Relaxed surfaces of Rb3AsS3Te (Pnma)

Miller indices refer to the conventional cell with roughly a = 10.0 Å, b = 11.2 Å, c = 10.1 Å. A slab's termination, or an adsorbate's site, needn't be the most stable one. Unless it was free, the lattice is the bulk crystal's, which may come from another functional.

A (011) slab (8 As, 24 Rb, 24 S and 8 Te atoms), relaxed in r2SCAN:
64
Lattice="9.8107 0 0 0 15.2371 0 0 0 30.0301" pbc="T T F"
S 6.349 7.309 8.142
S 8.367 14.928 8.142
Te 9.807 5.676 8.637
Te 4.909 13.295 8.637
Rb 3.673 5.764 9.191
Rb 1.232 13.382 9.191
Rb 4.622 1.697 9.439
Rb 0.283 9.315 9.439
As 7.533 6.351 9.644
As 7.183 13.97 9.644
Rb 9.012 2.376 10.002
Rb 5.704 9.995 10.002
S 6.488 4.628 10.512
S 8.228 12.247 10.512
S 1.876 0.603 11.174
S 3.029 8.221 11.174
S 6.808 0.156 11.284
S 7.909 7.774 11.284
S 3.409 3.626 12.075
S 1.496 11.244 12.075
Rb 0.721 6.024 12.349
Rb 4.185 13.643 12.349
As 2.238 1.959 12.847
As 2.668 9.578 12.847
Rb 5.446 6.611 13.125
Rb 9.27 14.229 13.125
Rb 6.135 2.425 13.585
Rb 8.581 10.043 13.585
Te 9.804 2.802 13.776
Te 4.912 10.421 13.776
S 3.259 0.905 14.445
S 1.647 8.524 14.445
S 8.164 6.713 15.585
S 6.552 14.332 15.585
Te 4.899 4.816 16.254
Te 0.007 12.435 16.254
Rb 1.229 5.194 16.445
Rb 3.676 12.812 16.445
Rb 0.541 1.008 16.905
Rb 4.364 8.627 16.905
As 7.143 5.659 17.183
As 7.573 13.278 17.183
Rb 5.626 1.594 17.681
Rb 9.09 9.213 17.681
S 8.315 3.993 17.955
S 6.401 11.612 17.955
S 1.902 7.463 18.746
S 3.003 15.082 18.746
S 6.782 7.016 18.856
S 7.934 14.634 18.856
S 1.583 2.99 19.518
S 3.323 10.609 19.518
Rb 4.107 5.242 20.028
Rb 0.799 12.861 20.028
As 2.628 1.267 20.386
As 2.278 8.886 20.386
Rb 9.527 5.922 20.591
Rb 5.189 13.54 20.591
Rb 8.579 1.855 20.839
Rb 6.138 9.473 20.839
Te 4.902 1.942 21.393
Te 0.003 9.561 21.393
S 1.444 0.309 21.889
S 3.461 7.928 21.889

A (011) slab (8 As, 24 Rb, 24 S and 8 Te atoms), relaxed in r2SCAN with the first 32 atoms held:
64
Lattice="9.8107 0 0 0 15.2371 0 0 0 30.8544" pbc="T T F"
S 8.195 6.715 12.154
S 6.521 14.334 12.154
Te 4.858 4.851 12.782
Te 0.048 12.47 12.782
Rb 1.168 5.171 13.135
Rb 3.737 12.79 13.135
Rb 0.745 0.981 13.557
Rb 4.16 8.599 13.557
As 7.089 5.718 13.736
As 7.627 13.336 13.736
Rb 5.651 1.626 14.267
Rb 9.065 9.244 14.267
S 8.195 4.047 14.578
S 6.521 11.666 14.578
S 6.655 7.157 15.321
S 8.061 14.776 15.321
S 1.75 7.35 15.534
S 3.155 14.969 15.534
S 1.616 2.842 16.277
S 3.289 10.46 16.277
Rb 4.16 5.263 16.587
Rb 0.745 12.882 16.587
As 2.722 1.171 17.118
As 2.184 8.79 17.118
Rb 9.065 5.908 17.297
Rb 5.651 13.527 17.297
Rb 8.642 1.718 17.72
Rb 6.074 9.336 17.72
Te 4.953 2.038 18.072
Te 9.763 9.656 18.072
S 1.616 0.174 18.7
S 3.289 7.792 18.7
S 1.901 0.72 7.727
S 3.004 8.339 7.727
Rb 1.096 5.81 8.658
Rb 3.809 13.429 8.658
S 3.534 3.609 9.062
S 1.372 11.228 9.062
As 2.272 1.891 9.481
As 2.633 9.509 9.481
Rb 5.073 6.692 9.726
Rb 9.643 14.311 9.726
Te 0.022 2.788 10.447
Te 4.883 10.406 10.447
Rb 6.102 2.171 10.473
Rb 8.615 9.79 10.473
S 3.196 0.616 11.02
S 1.709 8.234 11.02
S 6.614 6.273 19.834
S 8.102 13.892 19.834
Te 9.789 4.101 20.408
Rb 3.709 4.718 20.381
Te 4.927 11.72 20.408
Rb 1.196 12.337 20.381
Rb 4.738 0.197 21.129
Rb 0.168 7.815 21.129
As 7.539 4.998 21.373
As 7.177 12.617 21.373
S 6.277 3.28 21.793
S 8.439 10.899 21.793
Rb 8.715 1.079 22.196
Rb 6.001 8.697 22.196
S 7.91 6.169 23.128
S 6.806 13.787 23.128

A (010) slab (4 As, 12 Rb, 12 S and 4 Te atoms), relaxed in r2SCAN:
32
Lattice="9.8107 0 0 0 10.2454 0 0 0 26.0461" pbc="T T F"
Rb 0.59 2.05 8.074
Rb 5.496 3.073 8.074
S 1.386 5.199 8.524
S 6.292 10.17 8.524
Te 4.831 6.057 10.036
Te 9.737 9.311 10.036
As 7.526 0.386 10.218
S 7.971 2.544 10.198
S 3.066 2.579 10.198
As 2.62 4.737 10.218
Rb 8.598 5.817 10.479
Rb 3.693 9.551 10.479
S 1.671 5.229 12.117
S 6.576 10.139 12.117
Rb 0.604 1.987 12.472
Rb 5.509 3.136 12.472
Rb 4.302 7.109 13.574
Rb 9.207 8.259 13.574
S 3.234 0.106 13.929
S 8.14 5.017 13.929
Rb 6.118 0.694 15.567
Rb 1.212 4.429 15.567
As 7.19 5.509 15.828
S 1.84 7.702 15.848
S 6.745 7.666 15.848
As 2.285 9.859 15.828
Te 0.074 0.934 16.01
Te 4.979 4.188 16.01
S 3.519 0.076 17.522
S 8.424 5.047 17.522
Rb 4.315 7.173 17.972
Rb 9.22 8.195 17.972

A (111) slab (8 As, 24 Rb, 24 S and 8 Te atoms), relaxed in r2SCAN:
64
Lattice="14.1851 0 0 6.7853 13.3196 0 0 0 26.9564" pbc="T T F"
S 3.926 1.351 8.206
Te 13.019 1.394 8.23
Rb 10.743 8.867 8.255
Rb 5.778 4.127 8.625
S 8.74 6.273 8.66
Rb 8.425 12.342 8.761
Rb 18.559 8.709 8.975
S 16.572 6.081 9.071
Rb 14.62 10.877 9.144
S 13.429 7.714 9.366
Te 7.614 1.04 9.454
Rb 11.679 4.551 9.723
As 5.111 0.649 9.877
Rb 1.661 2.885 10.214
S 11.467 11.827 10.188
S 18.134 11.837 10.265
As 15.26 7.133 10.415
As 12.487 0.37 10.504
As 8.42 7.009 10.672
S 8.755 9.166 10.779
S 16.209 8.928 11.222
Te 5.986 6.511 11.355
S 6.978 13.206 11.522
S 4.586 1.809 11.657
S 11.409 1.761 11.8
S 9.775 6.019 12.062
Rb 7.807 3.167 12.419
Te 14.595 5.629 12.395
Rb 11.921 8.667 12.353
Rb 5.823 10.114 12.376
Rb 16.045 12.724 12.649
Rb 9.852 12.602 13.127
Rb 3.718 4.487 13.83
Rb 11.711 4.365 14.308
Rb 13.163 0.602 14.538
Rb 7.748 6.975 14.581
Rb 15.835 8.422 14.603
Te 13.16 11.46 14.562
S 17.981 11.071 14.894
S 9.562 2.009 15.157
S 2.199 1.961 15.299
S 6.592 3.884 15.434
Te 7.585 10.578 15.602
S 11.547 8.161 15.735
S 4.815 7.924 16.177
As 5.15 10.08 16.285
As 8.484 3.399 16.452
As 12.496 9.956 16.542
Rb 5.124 0.885 16.742
S 9.621 5.252 16.692
S 16.289 5.262 16.769
As 1.675 3.121 17.08
Rb 16.077 12.538 17.233
Te 13.356 2.73 17.502
S 14.326 9.376 17.59
Rb 13.136 6.212 17.812
S 11.184 11.009 17.885
Rb 9.196 8.38 17.981
Rb 5.145 4.747 18.195
S 19.015 10.816 18.296
Rb 7.793 12.962 18.331
Te 7.951 2.375 18.726
Rb 17.012 8.222 18.702
S 2.859 2.419 18.75

A (001) slab (4 As, 12 Rb, 12 S and 4 Te atoms), relaxed in r2SCAN:
32
Lattice="9.8107 0 0 0 11.2783 0 0 0 25.858" pbc="T T F"
S 1.52 2.82 7.795
Rb 9.244 0.421 8.467
Rb 9.244 5.218 8.467
Te 0.263 8.459 9.498
Rb 3.911 8.459 9.767
As 1.992 2.82 9.901
S 6.676 6.673 10.133
S 6.676 10.245 10.133
S 3.062 1.009 10.442
S 3.062 4.63 10.442
As 7.778 8.459 10.685
Rb 5.734 2.82 10.92
Te 9.553 2.82 11.275
Rb 0.82 6.158 12.497
Rb 0.82 10.76 12.497
S 8.141 8.459 12.832
S 3.236 8.459 13.026
Rb 5.726 6.158 13.361
Rb 5.726 10.76 13.361
Te 4.647 2.82 14.583
Rb 0.829 2.82 14.938
As 2.873 8.459 15.173
S 7.968 1.009 15.416
S 7.968 4.63 15.416
S 1.77 6.673 15.725
S 1.77 10.245 15.725
As 6.897 2.82 15.957
Rb 8.816 8.459 16.091
Te 5.169 8.459 16.36
Rb 4.338 0.421 17.391
Rb 4.338 5.218 17.391
S 6.426 2.82 18.063
